Relaxed structures: Fm-3m NaI(100) on I4/mmm Ca2ZnN2(001)

5 cells of NaI(100) on 8 of Ca2ZnN2(001), with [031] along [1-10]; the film is strained by −0.1% and −0.1% in the plane and +0.3% along its normal. The learned potential PET-MAD placed the film on the substrate, for up to three pairs of terminations. DFT then relaxed up to 6 Å on each side of the interface, with the rest of the substrate held and the rest of the film rigid, and the same atoms of each slab alone.

The interface (64 Ca, 30 I, 64 N, 30 Na and 32 Zn atoms), relaxed in r2SCAN+rVV10:
220
Lattice="7.1265 7.1265 0 -7.1265 7.1265 0 0 0 56" pbc="T T F"
Ca 0.001 0.001 6.876
Ca -3.562 3.565 6.876
Ca 0.001 3.565 6.876
Ca 3.565 3.565 6.876
Ca -3.562 7.128 6.876
Ca 0.001 7.128 6.876
Ca 3.565 7.128 6.876
Ca 0.001 10.691 6.876
N -1.784 1.784 7.118
N 1.78 1.784 7.118
N -5.347 5.347 7.118
N -1.784 5.347 7.118
N 1.78 5.347 7.118
N 5.343 5.347 7.118
N -1.784 8.911 7.118
N 1.78 8.911 7.118
Zn -1.78 1.784 8.945
Zn 1.783 1.784 8.945
Zn -5.344 5.347 8.945
Zn -1.78 5.347 8.945
Zn 1.783 5.347 8.945
Zn 5.346 5.347 8.945
Zn -1.78 8.91 8.945
Zn 1.783 8.91 8.945
N -1.779 1.78 10.764
N -5.343 5.343 10.764
N -1.779 5.343 10.764
N 1.784 5.343 10.764
N -5.343 8.906 10.764
N -1.779 8.906 10.764
N 1.784 8.906 10.764
N -1.779 12.469 10.764
Ca 0 -0.001 10.967
Ca -3.563 3.562 10.967
Ca 0 3.562 10.967
Ca 3.564 3.562 10.967
Ca -3.563 7.126 10.967
Ca 0 7.126 10.967
Ca 3.564 7.126 10.967
Ca 0 10.689 10.967
Ca -1.782 1.782 13.134
Ca 1.782 1.782 13.134
Ca -5.345 5.345 13.134
Ca -1.782 5.345 13.134
Ca 1.782 5.345 13.134
Ca 5.345 5.345 13.134
Ca -1.782 8.908 13.134
Ca 1.782 8.908 13.134
N 0 0 13.346
N -3.563 3.563 13.346
N 0 3.563 13.346
N 3.563 3.563 13.346
N -3.563 7.127 13.346
N 0 7.127 13.346
N 3.563 7.127 13.346
N 0 10.69 13.346
Zn 0 0 15.173
Zn -3.563 3.563 15.173
Zn 0 3.563 15.173
Zn 3.563 3.563 15.173
Zn -3.563 7.127 15.173
Zn 0 7.127 15.173
Zn 3.563 7.127 15.173
Zn 0 10.69 15.173
N 0 0 16.999
N -3.563 3.563 16.999
N 0 3.563 16.999
N 3.563 3.563 16.999
N -3.563 7.127 16.999
N 0 7.127 16.999
N 3.563 7.127 16.999
N 0 10.69 16.999
Ca -1.782 1.782 17.212
Ca 1.782 1.782 17.212
Ca -5.345 5.345 17.212
Ca -1.782 5.345 17.212
Ca 1.782 5.345 17.212
Ca 5.345 5.345 17.212
Ca -1.782 8.908 17.212
Ca 1.782 8.908 17.212
Ca 0 0 19.399
Ca -3.563 3.563 19.399
Ca 0 3.563 19.399
Ca 3.563 3.563 19.399
Ca -3.563 7.127 19.399
Ca 0 7.127 19.399
Ca 3.563 7.127 19.399
Ca 0 10.69 19.399
N -1.782 1.782 19.611
N 1.782 1.782 19.611
N -5.345 5.345 19.611
N -1.782 5.345 19.611
N 1.782 5.345 19.611
N 5.345 5.345 19.611
N -1.782 8.908 19.611
N 1.782 8.908 19.611
Zn -1.782 1.782 21.438
Zn 1.782 1.782 21.438
Zn -5.345 5.345 21.438
Zn -1.782 5.345 21.438
Zn 1.782 5.345 21.438
Zn 5.345 5.345 21.438
Zn -1.782 8.908 21.438
Zn 1.782 8.908 21.438
N -1.782 1.782 23.264
N 1.782 1.782 23.264
N -5.345 5.345 23.264
N -1.782 5.345 23.264
N 1.782 5.345 23.264
N 5.345 5.345 23.264
N -1.782 8.908 23.264
N 1.782 8.908 23.264
Ca 0 0 23.476
Ca -3.563 3.563 23.476
Ca 0 3.563 23.476
Ca 3.563 3.563 23.476
Ca -3.563 7.127 23.476
Ca 0 7.127 23.476
Ca 3.563 7.127 23.476
Ca 0 10.69 23.476
Ca 1.779 5.342 25.643
Ca 5.342 5.347 25.638
Ca -5.343 8.904 25.642
Ca -1.778 8.909 25.638
Ca -5.342 5.348 25.669
Ca -1.777 5.341 25.674
Ca 1.78 8.911 25.67
Ca 5.342 8.905 25.674
N 0 0 25.847
N 3.563 3.562 25.804
N -3.56 7.122 25.847
N 0.001 7.125 25.847
N 0.004 10.692 25.837
N -0.003 3.559 25.865
N 3.561 7.13 25.851
N -3.563 3.563 26.025
Zn -3.564 10.681 27.615
Zn 0.002 3.525 27.691
Zn -3.528 7.125 27.669
Zn 0.01 7.122 27.667
Zn 3.528 7.126 27.674
Zn 7.12 7.126 27.667
Zn 0.003 10.722 27.657
Zn -3.564 3.569 27.865
N -3.56 10.678 29.422
N 0.016 3.525 29.515
N -3.528 7.135 29.489
N 0.009 7.124 29.486
N 3.531 7.111 29.494
N 7.119 7.122 29.485
N -0.01 10.72 29.473
N -3.568 3.569 29.733
Ca 1.781 5.289 29.699
Ca 5.295 5.346 29.67
Ca -5.296 8.883 29.696
Ca -1.758 8.95 29.667
Ca -5.379 5.408 29.767
Ca -1.715 5.376 29.783
Ca 5.362 8.844 29.788
Ca 1.722 8.888 29.773
Na -3.6 3.645 32.159
I 3.479 3.76 33.013
I -0.812 5.208 33.031
I -5.122 6.586 32.983
I 4.963 7.99 33.037
I 0.611 9.373 32.996
Na 0.56 2.4 33.189
Na 2.106 6.646 33.232
Na -2.31 7.94 33.249
Na -0.718 12.229 33.269
I -3.658 3.739 36.24
I 0.64 2.303 36.295
Na 3.468 3.744 36.281
Na -0.848 5.142 36.286
Na -5.061 6.55 36.266
I 2.036 6.577 36.315
I -2.22 8.032 36.317
Na 4.882 8.062 36.287
Na 0.665 9.454 36.273
I -0.815 12.299 36.327
Na 0.621 2.314 39.493
Na -3.655 3.739 39.493
I 3.472 3.74 39.493
I -0.804 5.165 39.493
I -5.08 6.59 39.493
Na 2.047 6.59 39.493
Na -2.229 8.015 39.493
I 4.897 8.015 39.493
I 0.621 9.441 39.493
Na -0.804 12.291 39.493
I 0.621 2.314 42.693
I -3.655 3.739 42.693
Na 3.472 3.74 42.693
Na -0.804 5.165 42.693
Na -5.08 6.59 42.693
I 2.047 6.59 42.693
I -2.229 8.015 42.693
Na 4.897 8.015 42.693
Na 0.621 9.441 42.693
I -0.804 12.291 42.693
Na 0.633 2.322 45.917
Na -3.643 3.747 45.917
I 3.475 3.744 45.852
I -0.801 5.169 45.852
I -5.077 6.594 45.852
Na 2.058 6.598 45.917
Na -2.218 8.023 45.917
I 4.9 8.02 45.852
I 0.624 9.445 45.852
Na -0.792 12.299 45.917
Na 3.479 3.744 48.954
Na -0.797 5.169 48.954
Na -5.073 6.595 48.954
Na 4.904 8.02 48.954
Na 0.628 9.445 48.954
I 0.627 2.318 49.13
I -3.648 3.743 49.13
I 2.053 6.594 49.13
I -2.223 8.019 49.13
I -0.798 12.295 49.13

The strained slab of Fm-3m NaI(100) alone (30 I and 30 Na atoms), relaxed in r2SCAN+rVV10:
60
Lattice="7.1265 7.1265 0 -7.1265 7.1265 0 0 0 30.24" pbc="T T F"
I 3.469 3.744 7.089
I -0.806 5.171 7.09
I -5.083 6.596 7.089
I 4.896 8.02 7.091
I 0.619 9.447 7.089
Na 0.616 2.325 7.263
Na -3.658 3.745 7.258
Na 2.048 6.597 7.262
Na -2.238 8.016 7.265
Na -0.804 12.291 7.262
Na 3.468 3.744 10.287
Na -0.808 5.168 10.29
Na -5.084 6.594 10.289
Na 4.894 8.019 10.289
Na 0.617 9.444 10.288
I 0.617 2.32 10.358
I -3.659 3.745 10.362
I 2.043 6.597 10.358
I -2.234 8.021 10.358
I -0.808 12.297 10.358
Na 0.615 2.317 13.515
Na -3.661 3.742 13.515
I 3.466 3.742 13.515
I -0.81 5.167 13.515
I -5.086 6.593 13.515
Na 2.04 6.593 13.515
Na -2.235 8.018 13.515
I 4.891 8.018 13.515
I 0.615 9.443 13.515
Na -0.81 12.294 13.515
I 0.615 2.317 16.714
I -3.661 3.742 16.714
Na 3.466 3.742 16.714
Na -0.81 5.167 16.714
Na -5.086 6.593 16.714
I 2.04 6.593 16.714
I -2.235 8.018 16.714
Na 4.891 8.018 16.714
Na 0.615 9.443 16.714
I -0.81 12.294 16.714
Na 0.627 2.324 19.939
Na -3.649 3.75 19.939
I 3.469 3.746 19.874
I -0.807 5.171 19.874
I -5.083 6.597 19.874
Na 2.052 6.6 19.939
Na -2.224 8.025 19.939
I 4.894 8.022 19.874
I 0.618 9.447 19.874
Na -0.798 12.301 19.939
Na 3.472 3.747 22.976
Na -0.804 5.172 22.976
Na -5.079 6.597 22.976
Na 4.898 8.022 22.976
Na 0.622 9.448 22.976
I 0.621 2.32 23.151
I -3.655 3.746 23.151
I 2.046 6.596 23.151
I -2.229 8.022 23.151
I -0.804 12.298 23.151
